Relaxed structures from a DFT study of the Zr vacancy on Si/Zr-terminated CrB-type ZrSi(111)

They can include metastable forms and reference structures, such as a clean host or a free molecule. Learned potentials proposed many of the starting structures, and made any amorphous part.

A slab (Si32Zr31), relaxed in r2SCAN with the first 24 atoms held:
63
Lattice="10.635 0 0 2.6714 10.3072 0 0 0 24" pbc="T T F"
Si 2.589 1.374 6.5
Si 7.907 1.374 6.5
Si 3.925 6.527 6.5
Si 9.242 6.527 6.5
Zr 2.632 4.112 6.673
Zr 7.95 4.112 6.673
Zr 3.968 9.266 6.673
Zr 9.285 9.266 6.673
Zr 5.331 2.041 7.212
Zr 10.649 2.041 7.212
Zr 6.667 7.195 7.212
Zr 11.985 7.195 7.212
Si 5.375 4.78 7.385
Si 10.692 4.78 7.385
Si 6.71 9.933 7.385
Si 12.028 9.933 7.385
Si 3.925 3.784 9.071
Si 9.242 3.784 9.071
Si 5.261 8.938 9.071
Si 10.578 8.938 9.071
Zr 2.632 1.369 9.244
Zr 7.95 1.369 9.244
Zr 3.968 6.523 9.244
Zr 9.285 6.523 9.244
Zr 1.358 4.45 9.804
Zr 6.669 4.451 9.79
Zr 2.699 9.603 9.775
Zr 8.014 9.602 9.784
Si 5.377 2.037 9.948
Si 10.703 2.041 9.945
Si 6.712 7.19 9.958
Si 12.032 7.189 9.952
Si 9.244 1.045 11.617
Si 3.909 1.059 11.636
Si 10.596 6.18 11.641
Si 5.241 6.21 11.65
Zr 3.988 3.784 11.831
Zr 9.305 3.777 11.835
Zr 5.306 8.945 11.832
Zr 10.624 8.934 11.838
Zr 1.343 1.71 12.347
Zr 6.678 1.719 12.346
Zr 2.676 6.887 12.37
Zr 8.002 6.864 12.371
Si 6.71 4.444 12.509
Si 2.689 9.601 12.515
Si 8.008 9.61 12.517
Si 1.416 4.459 12.658
Zr 3.98 1.077 14.311
Zr 9.312 1.085 14.301
Si 5.358 3.483 14.339
Zr 5.332 6.237 14.33
Zr 10.666 6.245 14.338
Si 10.616 3.482 14.415
Si 6.622 8.639 14.446
Si 11.942 8.668 14.457
Zr 8.007 4.149 14.813
Zr 3.988 9.304 14.827
Zr 9.313 9.322 14.816
Si 1.326 1.624 15.113
Si 2.688 6.864 15.129
Si 6.739 1.69 15.16
Si 8.077 6.835 15.174

A slab (Si32Zr31), relaxed in r2SCAN with the first 24 atoms held:
63
Lattice="10.635 0 0 2.6714 10.3072 0 0 0 24" pbc="T T F"
Si 2.589 1.374 6.5
Si 7.907 1.374 6.5
Si 3.925 6.527 6.5
Si 9.242 6.527 6.5
Zr 2.632 4.112 6.673
Zr 7.95 4.112 6.673
Zr 3.968 9.266 6.673
Zr 9.285 9.266 6.673
Zr 5.331 2.041 7.212
Zr 10.649 2.041 7.212
Zr 6.667 7.195 7.212
Zr 11.985 7.195 7.212
Si 5.375 4.78 7.385
Si 10.692 4.78 7.385
Si 6.71 9.933 7.385
Si 12.028 9.933 7.385
Si 3.925 3.784 9.071
Si 9.242 3.784 9.071
Si 5.261 8.938 9.071
Si 10.578 8.938 9.071
Zr 2.632 1.369 9.244
Zr 7.95 1.369 9.244
Zr 3.968 6.523 9.244
Zr 9.285 6.523 9.244
Zr 6.671 4.444 9.793
Zr 1.362 4.456 9.793
Zr 2.697 9.606 9.788
Zr 8.012 9.598 9.782
Si 5.359 2.026 9.963
Si 10.705 2.043 9.953
Si 6.716 7.191 9.951
Si 12.038 7.193 9.952
Si 9.235 1.051 11.621
Si 5.25 6.208 11.63
Si 10.574 6.205 11.637
Si 3.929 1.064 11.722
Zr 3.979 3.787 11.842
Zr 9.287 3.787 11.836
Zr 5.284 8.94 11.809
Zr 10.629 8.944 11.834
Zr 1.325 1.724 12.384
Zr 6.657 1.723 12.391
Zr 2.676 6.879 12.378
Zr 7.992 6.885 12.36
Si 1.385 4.445 12.53
Si 6.687 4.455 12.52
Si 2.709 9.6 12.521
Si 8.027 9.618 12.53
Zr 9.335 1.09 14.299
Si 5.338 3.445 14.35
Zr 5.363 6.218 14.313
Zr 10.664 6.255 14.333
Si 6.661 8.654 14.342
Si 10.56 3.534 14.448
Si 11.945 8.661 14.462
Zr 2.663 4.171 14.834
Zr 7.975 4.19 14.844
Zr 4.033 9.357 14.804
Zr 9.32 9.36 14.82
Si 6.848 1.744 15.174
Si 1.303 1.774 15.179
Si 2.796 6.854 15.188
Si 8.068 6.864 15.153
